Relaxed structures: amorphous B68H27N5 at 1.439 g/cm³

A learned potential made each cell by melting and quenching, and DFT then relaxed it at 0 K.

A cell of the glass, at a fixed density (B83H33N6), relaxed in r2SCAN+rVV10:
122
Lattice="10.5395 0 0 0 10.5395 0 0 0 10.5395" pbc="T T T"
B 6.675 7.93 0.063
B 9.002 5.763 0.301
B 9.386 0.69 0.427
H 2.859 2.624 0.365
B 10.068 7.352 0.529
H 6.947 4.126 0.553
H 7.199 10.151 0.653
B 7.328 5.223 0.83
H 4.997 6.199 0.849
B 6.144 6.503 0.949
B 0.196 10.366 0.894
B 7.669 8.962 1.013
B 9.398 8.89 1.068
H 3.63 0.225 1.17
N 8.423 1.458 1.248
H 2.175 8.247 1.177
B 7.47 0.473 1.649
B 10.066 6.126 1.754
H 0.519 5.479 1.897
B 6.543 7.92 1.884
B 8.586 5.125 2.032
B 2.214 8.875 2.189
B 3.073 10.433 2.17
B 1.207 10.336 2.268
B 10.041 7.831 2.359
B 8.883 2.367 2.491
B 7.079 6.167 2.451
B 8.357 8.412 2.544
H 2.233 2.245 2.795
N 8.611 3.754 2.838
B 5.33 8.612 2.867
B 8.897 6.647 2.984
B 2.206 1.094 3.112
B 3.706 9.067 3.106
B 6.966 0.12 3.196
H 6.521 2.471 3.348
B 0.756 8.716 3.264
N 9.513 1.37 3.432
B 0.264 0.642 3.549
H 2.622 6.817 3.712
B 2.414 7.988 3.674
B 3.712 0.215 3.845
H 5.007 3.875 3.936
B 7.956 9.387 3.872
B 6.689 1.516 4.023
B 8.402 0.653 4.137
B 6.848 5.66 4.122
B 6.248 9.323 4.082
B 8.204 4.218 4.257
B 8.531 6.02 4.487
B 5.4 0.436 4.585
B 5.843 4.32 4.663
H 0.161 4.684 4.841
B 2.506 0.851 4.873
B 3.092 9.18 4.887
B 0.128 9.777 4.855
B 1.406 8.527 4.99
B 0.791 0.817 5.203
H 2.964 2.089 5.159
B 8.99 9.825 5.221
B 9.619 4.894 5.285
H 4.625 6.453 5.255
B 5.608 5.823 5.466
B 7.213 8.596 5.467
B 5.468 9.485 5.546
B 6.887 3.244 5.64
B 7.275 6.796 5.625
B 6.654 1.558 5.732
B 1.718 10.083 5.728
H 1.156 7.654 5.757
B 8.609 3.522 5.865
N 4.142 8.847 5.884
B 8.338 0.767 5.967
B 9.499 2.061 6.087
B 9.131 6.346 6.13
N 0.312 1.769 6.234
B 2.982 2.099 6.425
B 5.556 4.165 6.384
H 2.057 4.519 6.403
H 9.796 7.297 6.35
B 5.518 0.475 6.555
B 8.175 9.714 6.74
B 9.218 4.794 6.962
B 6.458 9.516 6.976
B 2.429 3.626 7.09
B 6.267 5.717 7.115
H 1.935 10.15 7.086
B 7.125 0.588 7.169
B 1.39 2.16 7.238
B 4.228 3.231 7.171
B 7.414 4.103 7.158
B 7.903 5.859 7.163
B 4.423 9.216 7.16
B 4.231 1.36 7.373
B 2.472 0.779 7.483
H 8.881 9.227 7.561
H 9.925 4.528 7.87
H 6.093 8.783 7.881
H 7.213 1.139 8.222
H 7.393 3.533 8.207
B 4.011 10.251 8.348
B 3.314 3.821 8.617
B 6.723 6.107 8.604
B 1.624 3.205 8.663
B 4.42 2.453 8.803
B 1.614 1.439 8.949
H 9.059 1.412 8.923
B 3.41 0.973 9.032
H 9.052 10.291 9
H 3.583 4.887 9.07
H 0.776 3.871 9.154
H 8.725 8.386 9.18
N 9.41 0.607 9.442
H 5.463 2.449 9.372
B 2.87 2.486 9.726
B 0.384 0.612 9.854
H 5.908 8.515 9.898
H 9.526 5.077 10.021
B 7.367 6.416 10.098
H 0.465 7.392 10.332
B 8.486 7.969 10.268
H 0.76 9.949 10.28

A cell of the glass, at a fixed density (B83H33N6), relaxed in r2SCAN+rVV10:
122
Lattice="10.5395 0 0 0 10.5395 0 0 0 10.5395" pbc="T T T"
B 2.624 2.769 0.222
B 1.075 7.976 0.17
H 7.915 9.162 0.47
H 4.226 0.771 0.664
H 4.907 3.752 0.744
H 4.608 9.175 0.689
B 9.08 9.211 0.724
H 2.985 9.502 0.7
H 9.793 6.42 0.85
H 5.83 8.014 0.768
B 1.815 9.555 0.805
B 10.121 7.559 0.86
H 9.407 1.598 0.979
B 10.025 0.581 1.053
N 5.026 8.427 1.222
H 1.083 4.833 1.539
B 1.279 0.635 1.559
B 2.008 2.236 1.714
H 4.827 5.472 1.994
B 0.955 8.193 1.961
B 9.51 8.313 2.233
N 0.574 4.917 2.418
B 9.253 9.994 2.411
B 4.691 8.02 2.54
N 1.783 7.092 2.567
H 6.962 7.121 2.552
B 1.523 9.814 2.591
H 3.447 10.533 2.653
B 0.14 0.255 2.809
H 8.753 7.59 2.791
B 4.695 6.23 2.893
H 8.243 10.329 2.943
N 1.826 2.856 2.988
B 0.782 6.134 3.082
B 3.104 7.22 3.112
B 0.814 3.833 3.319
B 6.079 7.245 3.334
B 0.067 9.154 3.279
N 2.87 10.049 3.352
B 3.693 8.802 3.764
H 6.062 9.893 3.826
H 10.526 1.014 3.975
B 2.221 2.19 4.234
B 3.656 5.955 4.205
B 5.551 8.88 4.189
B 2.605 0.509 4.51
H 6.073 4.924 4.594
B 5.556 5.999 4.555
N 0.242 3.754 4.673
B 0.145 6.518 4.672
B 10.388 8.343 4.745
H 4.833 1.933 4.765
B 0.973 1.126 4.887
B 6.724 7.589 4.894
B 3.061 7.597 5.009
B 3.737 1.785 5.195
B 3.053 4.91 5.273
B 8.547 7.673 5.274
B 1.052 2.754 5.438
B 10.441 4.928 5.408
B 4.143 9.053 5.436
B 1.378 7.583 5.451
B 2.729 3.206 5.598
B 4.097 6.222 5.772
B 3.468 0.01 5.915
H 8.82 10.115 5.86
B 1.582 10.424 5.867
B 5.702 8.553 6.046
B 9.332 9.041 5.973
B 9.041 6.219 6.225
B 5.682 6.845 6.205
B 0.604 8.987 6.203
B 1.088 5.964 6.295
B 1.171 1.457 6.64
B 4.148 7.725 6.633
B 2.337 4.662 6.689
H 6.275 9.325 6.733
H 6.057 2.361 6.916
H 6.268 5.99 6.983
B 3.526 2.622 7.104
B 10.09 5.161 7.055
B 8.817 7.754 7.076
B 1.269 7.496 7.154
B 2.365 0.211 7.339
B 4.024 0.952 7.282
H 7.872 3.891 7.344
B 7.489 6.427 7.29
B 8.405 4.934 7.529
B 10.32 6.721 7.572
B 5.16 2.17 7.671
B 2.871 8.126 7.776
B 1.324 8.936 7.931
B 2.065 1.931 8.062
B 2.618 3.712 8.066
H 5.001 4.677 8.236
B 7.708 7.662 8.384
B 4.397 3.703 8.573
B 4.941 0.78 8.708
B 9.671 5.51 8.699
B 2.579 9.554 8.654
B 9.34 7.347 8.84
H 6.947 8.471 8.791
B 3.209 0.522 8.877
H 5.673 10.406 8.913
B 8.011 6.056 8.958
H 9.309 0.137 9.075
B 5.342 2.355 9.399
B 1.588 3.082 9.413
H 0.438 3.318 9.505
H 10.226 4.997 9.599
B 2.044 1.449 9.74
B 2.932 4.156 9.72
B 0.99 9.356 9.688
H 6.467 2.47 9.77
H 7.389 5.616 9.872
B 10.087 8.429 9.899
B 9.962 10.193 9.949
H 2.795 5.301 10.015
B 3.946 1.469 10.269
H 1.819 7.12 10.35
B 0.917 0.385 10.443
B 4.283 3.249 10.407

A cell of the glass, at a fixed density (B83H33N6), relaxed in r2SCAN+rVV10:
122
Lattice="10.5395 0 0 0 10.5395 0 0 0 10.5395" pbc="T T T"
B 8.442 2.497 0.116
B 1.186 7.962 0.146
B 8.7 7.673 0.208
H 5.764 2.101 0.283
B 0.369 3.921 0.375
B 10.124 8.732 0.428
B 8.144 0.832 0.522
H 1.488 3.78 0.749
B 8.071 4.41 0.652
H 5.046 9.068 0.721
B 6.225 9.156 0.672
H 6.43 6.698 0.852
B 7.103 7.68 0.935
B 2.814 10.327 0.998
B 9.777 5.035 1.129
B 1.532 0.95 1.239
B 9.479 3.322 1.23
B 10.474 10.447 1.25
H 3.916 0.091 1.315
B 2.295 8.678 1.307
H 7.164 4.498 1.425
B 7.183 0.002 1.637
B 0.587 8.736 1.72
H 1.687 1.955 1.844
H 3.072 7.908 1.801
B 8.976 0.306 2.046
B 7.4 8.881 2.062
H 10.056 5.578 2.157
B 1.549 10.052 2.239
H 6.406 0.592 2.336
H 9.562 2.82 2.311
H 4.955 7.112 2.66
B 7.213 7.181 2.767
H 10.456 8.137 2.78
H 7.976 6.295 2.925
N 5.725 7.07 3.333
N 7.4 8.564 3.568
B 9.473 0.174 3.692
H 0.686 2.139 3.749
B 10.232 9.007 3.78
H 5.557 6.263 3.938
B 1.017 10.202 3.895
H 1.03 6.502 4.1
B 6.015 8.368 4.112
B 8.611 9.167 4.276
B 0.334 1.202 4.384
H 3.533 5.94 4.756
N 5.185 9.02 5.022
H 8.576 2.258 5.071
B 0.879 8.948 5.138
B 9.292 1.307 5.172
H 8.823 5.982 5.246
B 0.764 6.939 5.172
B 9.835 8.281 5.321
B 8.273 10.409 5.309
B 1.444 0.323 5.56
B 3.485 6.612 5.74
B 5.535 10.293 5.659
B 2.299 8.036 5.806
N 6.928 0.156 5.919
B 9.611 6.632 5.858
B 4.148 8.253 5.893
N 4.433 0.664 6.1
B 0.215 1.516 6.134
B 3.014 0.094 6.194
H 0.489 4.619 6.358
H 0.519 2.6 6.499
B 0.447 5.789 6.522
H 5.913 6.512 6.626
B 1.965 6.563 6.637
B 10.315 9.311 6.649
B 9.398 0.523 6.752
B 4.889 1.681 6.907
B 4.81 6.9 6.874
B 9.123 7.965 6.925
B 3.065 9.17 6.995
H 8.215 4.072 7.105
H 7.993 8.276 7.117
B 7.303 0.469 7.232
B 0.475 0.233 7.317
B 3.482 5.839 7.36
H 3.584 4.662 7.469
B 1.752 8.167 7.471
B 9.802 6.515 7.627
B 4.538 8.494 7.635
N 5.408 2.574 7.699
H 5.455 9.22 7.832
B 10.439 8.197 8.037
B 0.914 6.74 8.061
B 8.625 1.087 8.236
H 0.708 3.763 8.289
B 8.53 4.071 8.255
B 4.194 7.03 8.522
B 6.341 2.65 8.671
B 2.505 6.728 8.662
B 3.086 8.492 8.657
B 7.036 0.693 8.826
B 9.292 5.505 8.857
B 0.918 0.059 9.033
B 9.053 2.589 8.963
H 6.832 8.145 8.99
B 10.347 3.883 9.054
H 6.741 5.753 9.196
B 7.719 5.156 9.506
H 4.8 6.646 9.47
B 9.183 8.818 9.535
B 0.461 8.966 9.493
H 2.966 1.431 9.643
B 7.554 3.451 9.578
B 8.429 10.406 9.559
B 1.281 6.458 9.84
H 2.424 5.9 9.905
B 7.417 8.596 9.916
B 2.312 9.34 9.966
B 10.053 10.307 10.048
B 2.184 0.664 10.125
B 10.538 5.392 10.107
B 6.779 1.911 10.216
B 10.168 2.518 10.281
B 6.914 10.412 10.344
B 0.502 1.108 10.406
B 8.932 5.989 10.502

A cell of the glass, at a fixed density (B83H33N6), relaxed in r2SCAN+rVV10:
122
Lattice="10.5395 0 0 0 10.5395 0 0 0 10.5395" pbc="T T T"
B 7.559 6.817 0.009
B 8.696 8.19 0.036
B 4.398 2.666 0.109
H 1.464 7.134 0.235
H 9.979 8.033 0.197
B 1.536 2.292 0.363
B 9.11 1.543 0.474
B 5.322 10.446 0.53
B 1.859 9.597 0.631
B 4.145 1.095 0.818
B 2.419 0.759 0.967
B 6.148 7.448 1.065
B 8.148 9.511 1.067
B 3.774 3.903 1.219
H 4.275 4.977 1.289
B 9.414 0.128 1.429
B 2.037 3.665 1.36
H 1.342 4.609 1.514
H 3.289 7.146 1.491
B 8.016 7.678 1.506
H 5.547 6.57 1.591
B 5.316 9.094 1.601
B 6.667 10.288 1.726
B 4.57 2.467 1.854
B 1.732 2.056 2.125
H 10.141 4.143 2.107
B 9.275 1.738 2.247
B 6.829 8.608 2.249
H 8.71 7.09 2.272
H 0.32 8.073 2.287
B 3.335 1.293 2.437
H 5.63 2.58 2.352
H 7.332 3.371 2.392
B 3.027 7.843 2.408
B 2.442 9.567 2.449
B 3.096 3.064 2.634
B 4.122 9.086 2.791
N 6.839 0.562 2.877
B 9.864 3.289 2.865
B 1.304 8.3 2.909
B 9.778 0.371 3.06
B 8.164 2.867 3.063
B 0.406 1.83 3.211
H 5.969 0.844 3.32
H 2.012 5.839 3.425
H 6.896 8.462 3.42
B 3.353 0.004 3.557
B 8.053 1.064 3.574
H 3.142 3.557 3.712
B 2.213 6.98 3.678
H 4.898 6.954 4.027
B 4.012 7.749 4.071
B 1.618 9.756 4.124
B 0.332 0.279 4.344
B 8.974 3.734 4.336
B 4.527 9.554 4.41
B 0.119 3.212 4.456
H 8.714 4.873 4.553
B 1.144 8.025 4.639
H 8.776 9.18 4.577
H 5.638 9.909 4.641
B 9.18 10.296 4.553
B 7.824 2.482 4.739
H 0.862 4.141 4.669
H 0.055 7.685 4.979
B 0.532 1.777 5.246
H 6.754 2.806 5.155
B 2.677 7.38 5.317
B 3.117 10.287 5.301
B 8.308 0.992 5.409
B 9.387 2.459 5.715
B 3.764 8.659 5.703
B 2.03 8.953 5.752
B 9.997 0.553 5.889
H 2.695 6.387 5.981
H 7.466 0.588 6.117
N 3.154 2.521 6.108
B 1.687 2.705 6.092
B 3.081 1.067 6.504
B 4.071 3.305 6.7
H 9.345 2.981 6.789
H 1.242 3.494 6.873
B 4.424 9.326 7.067
B 1.488 9.299 7.318
H 6.665 0.242 7.371
N 4.995 3.932 7.384
B 0.02 10.365 7.435
B 5.841 10.036 7.774
B 1.61 0.396 7.853
B 4.329 0.149 8.045
H 2.569 7.167 8.047
H 8.156 7.367 8.132
H 10.304 7.56 8.158
B 2.976 9.683 8.233
B 2.989 0.984 8.491
B 2.181 8.184 8.529
B 0.326 8.562 8.455
B 5.327 3.465 8.573
B 0.144 0.849 8.84
H 10.323 2.123 8.855
B 6.426 8.954 8.987
B 9.687 9.913 8.965
B 7.686 7.845 9.109
H 5.376 6.608 9.249
H 2.606 4.15 9.4
B 5.494 10.329 9.443
B 8.113 9.48 9.604
N 5.638 2.881 9.737
B 6.053 7.428 9.791
B 3.197 8.823 9.84
B 3.034 1.698 10.049
B 0.048 1.92 10.175
B 7.071 2.731 10.155
B 1.634 8.171 10.214
B 0.128 9.069 10.188
B 2.803 3.422 10.329
B 7.761 4.213 10.342
B 10.29 0.217 10.408
N 7.712 1.51 10.415
B 4.909 8.809 10.374
B 7.082 0.179 10.459
N 7.884 5.454 10.477
